Relaxed structures: Pt3Cu on amorphous ZrO2

The learned potential PET-MAD made the oxide and the electrode by melting and quenching. DFT then relaxed the atoms toward forces of 0.1 eV/Å.

A periodic stack of oxide and electrode (Cu21O84Pt64Zr42), relaxed in r2SCAN:
211
Lattice="10.5 0 0 0 10.5 0 0 0 26.6397" pbc="T T T"
Zr 1.869 2.429 0.044
Zr 2.164 8.07 0.091
Zr 9.75 0 0.423
Zr 7.341 3.03 0.392
Zr 9.741 5.423 0.489
O 3.186 4.053 0.594
O 0.975 6.482 0.85
O 3.616 6.558 1.014
O 5.756 9.703 1.047
O 3.182 1.171 1.077
O 0.699 3.864 1.238
O 0.628 1.184 1.517
O 8.513 1.471 1.533
O 5.939 1.766 1.546
O 5.882 4.382 1.452
O 6.23 7.208 1.507
O 2.895 9.022 1.727
O 8.531 9.238 1.666
O 8.496 4.231 1.778
Zr 2.232 5.223 1.976
O 9.175 6.608 2.233
Zr 7.012 0.095 2.471
Zr 4.514 7.964 2.458
Zr 7.273 5.842 2.646
Zr 2.247 0.316 2.694
Zr 10.086 2.631 2.8
Zr 5.291 3.064 3.106
O 3.484 4.217 3.317
O 0.716 9.227 3.342
Zr 9.417 8.258 3.42
O 2.842 6.791 3.488
O 3.806 1.621 3.587
O 0.509 4.334 3.725
O 5.693 9.244 3.671
O 1.242 1.761 3.845
O 5.419 6.602 3.766
O 6.845 4.23 3.927
O 6.288 1.344 4.098
O 8.268 9.866 4.136
O 3.235 9.659 4.158
O 8.948 2.161 4.337
O 7.838 7.161 4.294
Zr 2.597 2.924 4.946
O 0.177 7.026 4.873
Zr 1.888 8.228 4.897
Zr 4.649 0.319 5.049
Zr 4.042 5.689 5.022
O 4.75 3.644 5.297
Zr 6.383 7.969 5.397
Zr 0.228 5.08 5.525
Zr 7.999 0.871 5.578
O 2.289 4.963 5.688
O 3.698 7.592 5.89
Zr 6.899 4.186 5.981
O 3.108 1.275 6.071
O 6.197 9.999 6.085
O 8.817 4.837 6.154
O 5.855 6 6.156
O 1.355 9.516 6.239
O 0.956 2.903 6.261
O 9.554 0.454 6.735
O 7.038 2.329 6.666
Zr 1.066 0.848 6.861
Pt 7.789 7.929 7.746
Cu 9.077 5.758 7.892
Cu 1.71 3.502 8.008
Pt 3.33 7.379 8.053
Pt 5.915 6.081 8.295
Cu 9.353 9.88 8.36
Cu 5.493 8.619 8.527
Pt 6.353 3.061 8.634
Pt 1.006 5.951 8.944
Pt 3.372 10.095 8.911
Pt 3.708 4.88 9.003
Pt 9.87 3.522 9.102
Pt 1.098 8.656 9.062
Pt 5.858 0.551 9.212
Pt 1.192 1.17 9.396
Pt 3.727 2.22 9.398
Pt 8.334 1.433 9.675
Pt 7.782 4.978 9.931
Pt 9.34 7.289 9.965
Pt 7.498 9.17 10.187
Pt 1.838 3.828 10.491
Pt 3.228 6.993 10.556
Pt 5.837 6.627 10.82
Pt 10.022 10.077 10.84
Pt 5.402 3.834 10.887
Pt 4.871 9.216 11.054
Cu 10.263 2.288 11.294
Pt 10.17 5.006 11.32
Pt 2.212 9.541 11.328
Cu 0.892 7.276 11.485
Pt 5.272 1.225 11.67
Pt 7.782 2.948 11.809
Pt 2.448 1.746 11.862
Pt 7.764 0.241 12.333
Pt 7.904 6.044 12.373
Cu 9.092 8.358 12.426
Pt 4.205 5.389 12.667
Pt 6.438 8.386 12.971
Pt 1.83 4.442 13.074
Pt 0.325 0.837 13.226
Pt 3.694 7.972 13.191
Pt 4.321 2.692 13.549
Pt 9.843 3.522 13.582
Pt 0.965 8.709 13.609
Pt 3.172 10.476 13.637
Pt 10.372 6.198 13.722
Pt 6.52 4.28 13.795
Pt 5.8 0.294 14.206
Cu 7.835 1.984 14.165
Cu 1.929 2.346 14.602
Cu 5.471 6.562 14.56
Pt 8.164 7.318 14.647
Pt 9.216 9.836 14.619
Cu 2.228 6.684 14.75
Pt 3.68 4.647 15.177
Cu 9.989 1.801 15.488
Cu 1.305 0.092 15.573
Pt 0.821 4.415 15.664
Pt 3.728 0.996 15.919
Pt 5.87 2.619 15.871
Pt 8.269 3.955 15.857
Pt 5.829 8.727 15.925
Cu 0.331 8.386 16.055
Pt 3.095 8.817 16.131
Pt 7.582 0.573 16.264
Pt 6.958 6.164 16.686
Pt 9.569 6.167 16.742
Pt 8.341 8.589 16.946
Pt 4.372 6.57 16.97
Pt 1.657 6.671 17.25
Pt 1.35 2.191 17.393
Pt 10.261 10.367 17.604
Pt 2.869 4.441 17.67
Pt 9.202 2.282 17.817
Pt 5.483 4.339 17.841
Cu 4.905 10.286 17.81
Cu 2.349 10.434 18.132
Pt 3.923 2.177 18.242
Cu 0.311 4.447 18.19
Pt 6.565 1.978 18.325
Cu 8.116 4.527 18.354
Pt 6.082 8.163 18.491
Cu 10.265 7.935 18.557
Cu 3.317 8.175 18.643
Cu 7.902 10.208 18.752
O 1.956 0.385 20.07
O 7.147 0.813 20.149
Zr 1.181 2.22 20.139
O 1.101 4.569 20.152
O 9.968 6.984 20.19
O 8.069 4.808 20.262
O 6.331 7.464 20.446
O 2.875 7.692 20.487
O 4.513 5.028 20.655
O 4.482 0.232 20.891
Zr 4.696 2.237 20.853
O 9.816 2.552 20.891
Zr 2.643 5.69 20.945
Zr 6.394 5.546 21.116
Zr 6.19 9.472 21.079
Zr 9.844 5.094 21.172
O 2.783 2.8 21.268
Zr 2.804 9.513 21.387
O 6.401 3.186 21.536
Zr 8.052 1.887 21.715
Zr 9.851 8.137 21.837
O 8.074 9.111 21.83
O 0.745 9.591 21.845
O 0.987 6.655 22.249
O 4.807 8.625 22.373
O 8.793 6.341 22.506
O 6.725 0.565 22.652
O 2.772 4.947 22.827
O 0.094 4.25 22.898
O 4.585 2.247 22.975
O 6.336 5.397 23.118
O 1.222 1.697 23.166
O 9.253 0.956 23.337
O 8.116 3.259 23.419
O 2.658 9.607 23.443
Zr 2.797 2.947 23.523
O 9.82 8.911 23.848
Zr 6.037 3.393 23.875
Zr 7.856 9.899 23.86
Zr 0.765 10.313 23.891
Zr 1.254 5.742 24.012
Zr 9.992 2.792 24.225
Zr 4.296 8.476 24.328
Zr 7.952 6.04 24.393
O 7.401 7.93 24.374
O 4.323 4.205 24.765
O 2.571 7.102 24.92
O 1.415 3.735 25.015
O 5.783 9.775 24.983
O 9.993 5.783 25.055
O 3.228 1.736 25.273
O 0.271 1.231 25.566
O 6.189 2.028 25.553
O 6.745 4.59 25.595
O 5.303 7.12 25.614
O 3.484 9.475 25.913
O 8.188 10.087 25.887
O 9.113 3.413 26.024
Zr 4.728 0.661 26.319
O 0.605 9.224 26.302
Zr 4.804 5.242 26.391
O 8.137 6.632 26.47
Zr 6.912 8.317 26.464

A periodic stack of oxide and electrode (Cu21O84Pt64Zr42), relaxed in r2SCAN:
211
Lattice="10.5 0 0 0 10.5 0 0 0 26.7276" pbc="T T T"
Zr 6.653 8.397 0.331
Zr 7.893 1.734 0.501
Zr 3.695 3.349 0.528
Zr 4.05 10.443 0.514
O 0.36 5.232 0.606
O 7.278 3.761 0.938
O 5.779 6.554 0.994
O 7.141 10.355 1.019
O 1.82 2.729 1.16
Zr 9.908 6.787 1.166
O 9.683 2.708 1.264
O 4.911 8.854 1.51
O 2.197 10.405 1.479
O 4.696 1.578 1.774
O 2.239 7.563 1.773
O 8.038 8.112 1.892
O 4.011 4.76 1.987
O 10.345 10.496 2.046
Zr 4.109 7.12 2.349
O 8.751 5.59 2.456
O 7.741 1.61 2.658
Zr 0.854 1.85 2.655
Zr 8.403 9.907 2.66
Zr 8.178 3.659 2.879
Zr 1.501 8.982 3.008
O 10.287 7.736 3.083
Zr 5.728 1.275 3.569
O 3.47 8.726 3.685
O 2.517 2.886 3.781
O 10.045 2.989 3.785
O 6.662 9.967 3.809
O 6.079 3.349 3.856
Zr 4.03 4.417 3.995
O 5.241 6.318 3.989
O 2.719 5.906 4.136
O 1.401 0.46 4.18
Zr 8.881 6.633 4.209
O 9.207 9.993 4.613
O 8.226 4.623 4.731
O 4.154 0.752 4.805
O 7.584 7.715 5.309
O 1.377 8.535 5.257
O 10.352 5.976 5.361
O 6.849 1.39 5.508
Zr 2.632 2.04 5.61
Zr 10.164 3.846 5.624
Zr 3.541 9.372 5.572
O 4.249 3.285 5.85
Zr 7.406 9.968 5.804
Zr 1.829 6.461 5.891
Zr 5.697 6.965 5.855
O 1.721 4.271 6.012
Zr 0.276 10.293 5.968
O 0.477 1.88 6.205
Zr 6.764 3.366 6.159
O 3.683 7.359 6.172
O 5.52 9.142 6.256
O 5.985 5.165 6.457
O 2.344 0.138 6.643
O 8.684 3.389 6.856
O 8.997 10.17 7.106
Cu 4.134 3.604 7.8
Pt 1.475 4.259 8.1
Cu 0.39 1.922 8.276
Cu 5.638 8.991 8.259
Cu 9.523 4.242 8.384
Pt 1.227 7.021 8.531
Pt 10.102 9.134 8.622
Pt 6.26 2.406 8.725
Pt 2.051 10.363 8.765
Pt 7.671 0.036 8.892
Cu 3.204 5.648 9.145
Pt 5.532 6.593 9.074
Pt 7.822 7.811 9.13
Pt 4.686 0.46 9.443
Pt 7.385 4.77 9.353
Pt 2.7 2.353 9.533
Pt 3.444 8.229 9.583
Pt 8.601 2.357 9.873
Pt 9.647 6.18 10.019
Pt 4.93 4.135 10.183
Pt 0.083 0.712 10.511
Pt 0.436 3.708 10.485
Pt 0.876 8.596 10.8
Pt 5.828 8.778 10.907
Cu 1.493 6.106 11.073
Pt 6.785 0.826 11.22
Pt 8.7 9.16 11.28
Pt 2.908 10.287 11.32
Pt 4.084 6.403 11.421
Cu 2.777 4.098 11.541
Pt 6.991 6.204 11.492
Pt 4.354 2.014 11.712
Cu 7.118 3.46 11.69
Pt 1.607 1.92 12.297
Pt 9.258 4.926 12.311
Pt 9.34 2.067 12.589
Pt 2.731 8.146 12.918
Pt 0.148 7.262 12.991
Pt 5.367 4.732 13.075
Pt 0.059 10.069 13.073
Pt 5.132 10.225 13.154
Pt 5.387 7.579 13.405
Pt 8.076 7.584 13.352
Cu 6.059 2.101 13.476
Pt 2.452 5.595 13.544
Pt 7.88 10.482 13.514
Pt 0.584 3.771 13.822
Pt 2.551 0.076 13.991
Pt 3.411 3.043 14.029
Pt 7.955 3.613 14.322
Pt 9.561 5.768 15.002
Pt 6.752 6.011 15.168
Cu 1.783 7.53 15.169
Pt 9.8 8.594 15.175
Cu 9.665 0.73 15.296
Cu 4.45 1.084 15.413
Cu 5.575 3.604 15.386
Pt 6.884 8.865 15.38
Pt 4.067 8.822 15.521
Pt 7.076 1.311 15.631
Cu 1.655 1.99 15.563
Pt 4.126 5.969 15.567
Pt 9.893 3.192 16.125
Pt 1.442 5.207 16.119
Pt 1.583 9.755 16.355
Pt 3.466 3.622 16.768
Pt 8.322 7.199 16.999
Pt 7.375 4.263 17.056
Cu 0.626 7.467 17.331
Pt 5.649 10.157 17.325
Pt 5.572 7.364 17.426
Pt 0.334 1.198 17.634
Pt 5.618 2.267 17.642
Pt 9.509 9.464 17.621
Pt 3.092 1.178 17.665
Cu 3.08 6.322 17.822
Cu 7.812 0.731 17.966
Pt 9.89 5.345 17.97
Cu 1.28 3.508 18.102
Pt 3.467 8.978 18.208
Cu 5.197 4.891 18.287
Pt 9.029 2.836 18.506
Cu 7.285 8.704 18.834
Cu 1.22 9.8 18.974
Pt 7.476 5.982 19.181
O 2.268 6.242 19.563
O 4.862 3.855 19.997
O 1.514 3.551 20.103
O 3.889 9.31 20.32
O 8.379 2.277 20.434
Zr 0.518 5.479 20.392
O 0.551 0.195 20.555
O 7.809 9.177 20.617
Zr 0.037 2.225 20.679
Zr 3.216 7.452 20.846
O 10.197 7.174 20.861
O 5.927 1.232 21.021
Zr 6.593 3.513 20.963
O 3.095 1.865 21.153
Zr 3.291 3.867 21.309
Zr 7.76 0.505 21.351
O 7.396 5.315 21.416
O 4.575 6.265 21.511
Zr 8.328 7.31 21.544
Zr 4.17 0.363 21.665
O 10.042 3.998 21.745
O 2.013 5.503 21.99
O 1.939 8.309 22.201
Zr 0.469 9.743 22.317
O 9.681 1.057 22.482
O 5.148 3.98 22.595
O 6.595 7.631 22.675
O 7.464 2.745 22.829
O 9.283 8.724 22.808
O 2.204 0.14 23.142
O 4.414 9.16 23.072
O 7.252 0.062 23.23
O 2.54 3.39 23.27
Zr 5.569 6.024 23.295
O 8.976 6.321 23.404
O 4.611 1.414 23.507
Zr 8.939 4.272 23.483
Zr 1.98 5.298 24.089
O 3.667 6.576 24.118
Zr 2.767 8.498 24.141
Zr 6.215 9.047 24.11
Zr 5.9 2.771 24.261
Zr 8.848 0.764 24.446
Zr 2.678 1.705 24.354
O 7.016 4.739 24.367
O 1.139 7.228 24.489
O 0.026 9.833 24.523
O 0.149 4.66 24.593
Zr 9.58 7.809 24.733
O 9.166 2.785 25.047
O 6.071 7.109 25.161
O 7.95 9.048 25.292
O 6.976 1.522 25.43
O 1.079 1.585 25.569
O 2.42 4.078 25.79
O 5.29 9.567 25.821
O 2.592 9.693 25.768
O 5.156 4.013 25.852
O 3.885 1.655 26.029
O 9.317 0.572 26.418
Zr 0.368 3.477 26.369
Zr 6.708 5.343 26.418
O 8.451 6.553 26.361
Zr 0.689 10.242 26.616
O 10.436 8.361 26.696

A periodic stack of oxide and electrode (Cu21O84Pt64Zr42), relaxed in r2SCAN:
211
Lattice="10.5 0 0 0 10.5 0 0 0 26.4223" pbc="T T T"
O 4.011 2.867 0.043
Zr 3.37 8.423 0.128
Zr 6.329 5.996 0.201
Zr 8.175 9.084 0.227
O 4.547 9.998 0.182
Zr 2.023 5.381 0.295
Zr 7.937 2.227 0.364
O 0.625 0.681 0.681
Zr 2.11 2.111 0.835
O 4.315 6.284 0.767
O 6.014 1.452 0.943
O 6.529 4.097 1.079
O 8.406 0.392 1.187
O 8.012 6.426 1.33
O 2.044 7.256 1.333
O 6.554 8.792 1.466
O 2.665 3.975 1.833
O 0.342 5.455 1.821
Zr 4.949 3.156 1.909
O 3.48 1.049 1.973
O 9.362 8.709 2.044
O 8.985 2.625 2.093
Zr 8.983 4.732 2.197
O 3.948 8.698 2.322
Zr 5.339 10.357 2.297
Zr 9.942 0.604 2.47
O 1.074 1.963 2.801
Zr 3.981 6.776 2.845
Zr 0.514 7.48 2.873
O 6.006 6.598 2.953
Zr 7.619 7.845 3.014
O 0.965 9.67 3.143
O 5.605 1.823 3.316
O 4.783 4.389 3.589
O 2.171 6.105 3.639
O 9.273 6.628 3.62
Zr 2.417 0.521 3.714
O 6.976 9.81 3.652
Zr 1.687 3.944 3.771
O 7.557 4.392 3.814
O 10.189 4.025 4.024
O 3.009 2.463 4.301
O 4.193 10.304 4.379
O 9.349 1.026 4.532
Zr 6.233 5.628 4.85
O 4.3 6.781 4.944
Zr 4.936 2.673 5.047
O 0.64 7.443 5.031
O 7.366 7.373 5.092
Zr 8.714 3.195 5.16
Zr 7.424 10.472 5.44
O 7.036 1.957 5.58
O 1.856 0.301 5.708
O 2.104 4.531 5.689
Zr 2.408 6.539 5.736
Zr 9.278 6.945 5.834
O 9.142 9.39 5.943
O 5.418 4.324 6.154
O 8.283 5.077 6.155
O 5.887 9.616 6.345
Zr 0.023 0.56 6.363
Zr 3.929 10.092 6.441
O 10.116 2.551 6.53
O 4.199 1.591 6.555
O 2.77 8.361 6.762
Pt 2.416 4.734 7.841
Pt 9.033 8.729 7.989
Cu 10.416 3.787 8.108
Cu 6.402 8.825 8.065
Cu 3.716 2.313 8.192
Pt 5.105 4.481 8.18
Pt 7.839 4.545 8.227
Pt 0.323 6.395 8.161
Pt 1.261 8.879 8.244
Pt 3.896 8.105 8.582
Pt 7.522 0.456 9.003
Pt 10.211 0.512 8.993
Pt 4.803 0.183 9.226
Cu 2.281 0.459 9.335
Pt 6.07 6.634 9.339
Cu 8.608 6.611 9.326
Pt 8.793 2.611 9.902
Pt 6.055 2.508 10
Pt 2.487 6.023 9.987
Pt 0.949 2.55 10.191
Pt 10.213 8.444 10.357
Pt 10.242 4.939 10.511
Pt 7.491 8.636 10.464
Pt 3.504 2.45 10.588
Cu 2.246 8.57 10.69
Pt 7.403 4.69 10.823
Pt 4.69 4.825 10.757
Pt 4.803 8.479 10.893
Pt 8.732 0.322 11.506
Pt 0.845 0.22 11.599
Pt 6.088 0.245 11.707
Pt 3.467 0.133 11.843
Pt 2.154 4.306 11.945
Pt 8.77 6.726 12.003
Cu 6.177 6.692 12.123
Pt 0.976 6.799 12.189
Pt 9.986 2.825 12.507
Pt 3.604 6.757 12.511
Pt 7.283 2.421 12.577
Cu 4.695 2.243 12.897
Pt 10.033 8.921 13.054
Pt 1.975 1.991 13.209
Pt 7.379 8.809 13.301
Cu 2.203 8.873 13.298
Cu 4.837 4.792 13.484
Pt 7.429 4.916 13.531
Pt 4.81 8.979 13.549
Pt 10.181 5.133 13.759
Pt 8.993 0.861 14.054
Cu 6.268 0.494 14.348
Pt 2.315 5.405 14.439
Cu 3.522 0.387 14.555
Cu 5.951 6.915 14.639
Cu 8.505 6.9 14.645
Pt 0.97 10.468 14.796
Pt 6.146 3.046 14.969
Pt 3.523 3.144 15.048
Pt 0.679 7.494 14.969
Pt 8.777 3.238 15.223
Cu 3.501 7.657 15.18
Pt 0.87 3.278 15.279
Pt 8.863 9.194 15.489
Pt 4.519 5.416 16.233
Pt 7.307 5.253 16.287
Cu 4.723 1.335 16.398
Cu 7.283 1.219 16.517
Pt 9.906 1.189 16.636
Pt 2.111 1.49 16.776
Cu 6.841 7.735 16.849
Pt 3.097 9.553 16.86
Pt 2.148 6.5 17.009
Pt 9.211 7.006 17.115
Pt 0.439 9.057 17.208
Pt 0.086 4.846 17.326
Cu 2.596 3.997 17.48
Pt 5.693 9.878 17.48
Pt 5.661 3.369 17.636
Pt 4.464 7.605 17.81
Pt 8.376 3.235 17.871
Pt 8.327 9.681 17.862
Cu 6.161 5.795 18.344
Pt 0.477 2.584 18.656
Pt 3.667 1.904 18.758
Cu 0.558 7.093 18.826
Pt 1.484 0.184 18.919
Zr 6.382 1.003 19.52
O 7.682 2.596 19.732
O 8.046 10.369 19.802
O 5.513 6.073 20.05
O 2.712 4.646 20.159
Zr 4.564 4.32 20.403
O 4.906 2.238 20.492
O 1.175 6.849 20.559
O 0.452 9.862 20.61
Zr 5.522 8.053 20.659
O 0.215 2.889 20.803
O 7.632 7.884 20.777
O 5.454 10.138 20.854
Zr 0.974 4.872 21.136
O 9.403 5.101 21.089
Zr 8.971 9.497 21.347
Zr 8.618 3.137 21.395
O 3.75 7.727 21.622
Zr 1.768 8.474 21.659
O 7.037 4.601 21.828
O 2.752 10.335 21.757
Zr 1.006 1.114 21.851
O 9.28 1.059 22.048
Zr 4.341 1.007 22.13
O 2.675 2.349 22.113
Zr 8.142 6.377 22.08
O 9.82 7.776 22.234
O 6.726 1.944 22.331
O 4.449 4.711 22.45
O 6.035 7.296 22.688
O 7.71 9.625 22.965
O 1.054 4.451 23.1
O 0.663 9.728 23.19
O 1.92 7.208 23.281
Zr 3.889 6.455 23.419
O 8.592 3.352 23.495
Zr 6.164 3.734 23.493
O 0.802 1.865 23.742
Zr 7.958 1.056 23.769
O 4.47 2.474 23.81
O 4.93 10.432 23.786
O 9.08 6.084 23.912
Zr 2.492 3.159 24.074
Zr 0.112 7.622 24.23
Zr 6.149 8.797 24.152
Zr 9.94 4.358 24.734
O 3.052 5.151 24.848
O 6.062 5.216 24.803
O 4.404 7.778 24.852
O 6.704 2.334 25.004
Zr 0.691 0.221 25.076
O 9.258 1.41 25.292
O 9.722 9.055 25.341
O 7.04 10.304 25.339
O 2.594 1.215 25.356
Zr 4.916 1.21 25.545
O 0.517 6.088 25.526
O 7.105 7.659 25.521
O 1.802 8.948 25.52
O 1.211 3.55 25.89
O 8.904 4.116 26.401

A periodic stack of oxide and electrode (Cu21O84Pt64Zr42), relaxed in r2SCAN:
211
Lattice="10.5 0 0 0 10.5 0 0 0 26.7038" pbc="T T T"
O 4.707 2.512 0.019
Zr 3.832 7.372 0.335
O 2.68 0.565 0.414
Zr 7.011 5.682 0.406
Zr 8.796 9.128 0.386
Zr 9.929 4.133 0.461
O 4.957 9.122 0.635
O 8.666 2.285 0.708
O 1.172 2.822 0.668
O 2.099 8.293 0.904
O 0.098 0.036 1.135
O 0.769 5.349 1.121
Zr 6.594 2.286 1.163
O 7.364 7.84 1.227
O 5.222 6.223 1.26
O 9.923 7.931 1.517
O 3.21 4.112 1.612
O 6.342 4.16 1.801
O 8.543 5.409 1.834
O 7.993 10.255 1.89
O 5.326 0.946 2.044
Zr 2.015 10.011 2.112
Zr 1.187 6.903 2.319
Zr 6.077 9.416 2.406
Zr 9.517 1.294 2.507
O 9.974 3.334 2.625
O 3.404 6.973 2.632
Zr 1.64 3.358 2.814
Zr 4.425 5.08 2.908
O 1.265 1.221 3.143
O 7.57 2.117 3.118
Zr 8.518 7.331 3.061
O 4.012 9.687 3.293
Zr 7.875 4.179 3.434
O 1.637 8.728 3.548
O 1.832 5.231 3.553
O 3.729 3.026 3.74
O 6.461 7.921 3.702
O 10.384 6.905 3.837
Zr 4.521 1.193 4.133
O 5.976 4.561 4.158
O 6.372 10.462 4.364
O 9.527 1.049 4.534
O 8.216 5.858 4.492
O 8.771 8.723 4.544
Zr 3.462 7.904 4.551
O 1.172 3.222 4.939
O 3.938 5.781 4.897
O 2.956 0.756 5.336
Zr 7.624 1.428 5.339
O 8.282 3.432 5.345
Zr 0.948 1.237 5.448
O 5.667 2.216 5.489
Zr 1.829 5.129 5.611
O 1.937 7.296 5.705
Zr 10.335 7.894 5.7
Zr 6.952 8.714 5.69
Zr 5.065 4.168 5.951
O 4.938 8.284 5.96
O 0.48 9.775 6.078
O 10.474 5.754 6.254
Zr 8.532 5.132 6.495
O 7.681 10.372 6.649
O 3.176 4.132 6.735
O 8.295 7.396 6.696
O 6.525 5.16 6.83
Cu 3.279 1.052 7.201
Pt 0.966 2.047 8.077
Pt 4.852 7.808 8.062
Pt 1.025 9.794 8.059
Pt 7.388 1.252 8.239
Pt 9.222 3.213 8.338
Pt 3.678 5.189 8.486
Cu 7.605 7.692 8.548
Pt 4.858 2.503 8.647
Cu 2.248 7.369 8.632
Pt 5.079 10.375 8.551
Pt 0.798 4.953 8.736
Cu 6.252 5.405 8.708
Pt 10.228 7.479 8.76
Pt 9.718 0.55 9.571
Pt 2.744 0.694 9.621
Pt 8.748 5.452 9.638
Pt 7.15 3.249 9.892
Pt 2.512 3.361 10.001
Pt 3.58 8.798 10.334
Pt 4.887 6.469 10.449
Pt 6.214 8.791 10.39
Pt 0.956 8.853 10.531
Pt 6.164 0.91 10.746
Pt 8.801 8.757 10.688
Cu 4.829 3.916 10.795
Pt 2.204 5.967 11.005
Pt 1.052 1.73 11.368
Pt 0.042 4.351 11.387
Pt 8.846 2.042 11.523
Pt 6.888 5.27 11.742
Pt 3.838 1.717 11.87
Pt 9.249 6.483 12.126
Pt 6.432 2.733 12.547
Cu 3.672 7.576 12.518
Pt 2.341 10.05 12.456
Pt 10.096 10.3 12.467
Cu 7.565 10.378 12.57
Cu 4.373 5.276 12.74
Pt 7.01 7.812 12.653
Pt 2.14 3.792 12.794
Pt 5.007 9.825 12.778
Pt 1.025 7.649 12.906
Pt 8.799 4.012 13.454
Pt 0.248 2.123 13.855
Cu 9.373 8.468 14.01
Pt 4.256 3.055 14.181
Pt 6.306 4.706 14.379
Cu 10.478 5.726 14.351
Pt 2.562 5.97 14.409
Pt 6.037 1.079 14.507
Pt 5.262 7.139 14.538
Cu 2.811 8.644 14.506
Cu 2.991 0.895 14.669
Pt 8.782 0.547 14.825
Cu 7.11 9.162 14.811
Pt 7.982 6.653 15.017
Pt 0.738 10.202 14.977
Cu 2.057 3.453 15.318
Pt 7.548 2.798 15.639
Pt 4.721 9.645 15.63
Pt 10.113 3.613 15.866
Pt 0.885 7.701 15.894
Cu 4.203 4.827 16.012
Pt 3.704 7.354 16.733
Pt 9.108 8.717 16.7
Pt 1.371 1.476 16.846
Cu 2.389 9.608 16.906
Pt 1.8 5.471 17.023
Pt 6.42 5.692 17.002
Pt 9.63 5.989 17.009
Pt 6.591 0.604 17.095
Pt 6.535 8.287 17.126
Pt 3.967 1.113 17.339
Pt 9.189 1.479 17.408
Pt 5.61 3.227 17.625
Pt 2.959 3.357 17.941
Pt 8.138 3.928 17.94
Cu 4.543 9.31 18.17
Cu 0.204 9.982 18.186
Pt 0.267 3.685 18.314
Cu 1.532 7.699 18.323
Cu 4.277 5.517 18.419
Cu 8.068 7.093 18.727
Pt 8.137 9.795 18.856
O 0.97 0.393 19.767
O 4.287 9.414 20.041
Zr 2.917 0.486 20.223
O 7.914 5.664 20.165
O 1.894 7.641 20.188
O 0.848 4.245 20.288
O 4.143 5.65 20.446
Zr 2.812 4.048 20.608
O 5.834 7.549 20.646
O 7.877 0.303 20.705
Zr 9.874 0.994 20.895
O 8.618 2.743 20.936
Zr 9.479 4.603 20.876
O 3.272 2.215 20.986
Zr 6.279 9.543 21.042
Zr 3.751 7.687 21.108
Zr 6.214 5.686 21.195
O 5.485 0.787 21.587
O 10.062 6.427 21.737
Zr 0.651 8.053 21.759
O 2.429 9.786 21.839
O 10.013 9.705 21.909
Zr 6.962 1.999 21.989
O 6.024 3.848 21.976
O 0.543 1.969 22.179
O 2.384 4.464 22.574
O 4.806 8.768 22.628
O 7.356 8.864 22.7
O 2.371 7.457 22.799
O 9.529 4.238 22.96
O 4.863 6.175 22.966
O 7.349 6.059 23.157
O 8.434 1.024 23.268
Zr 0.869 3.346 23.535
O 10.243 7.948 23.809
Zr 3.047 9.468 23.76
Zr 8.964 9.558 23.756
O 6.619 2.522 23.947
Zr 6.112 7.708 23.94
Zr 9.545 6.045 23.993
Zr 6.019 4.461 24.144
Zr 2.975 5.906 24.1
O 0.928 5.343 24.457
O 4.366 0.165 24.568
O 4.137 4.2 24.604
O 1.424 10.198 24.69
O 2.064 2.446 24.953
O 3.873 7.858 24.955
Zr 8.114 1.93 25.195
O 7.818 8.487 25.206
O 10.041 2.776 25.27
O 6.022 6.239 25.415
O 9.359 0.119 25.57
O 8.973 5.605 25.898
Zr 0.847 1.045 26.026
O 7.09 3.808 25.999
O 2.973 5.718 26.161
O 6.719 0.868 26.285
Zr 4.628 0.479 26.439
Zr 3.072 3.603 26.385
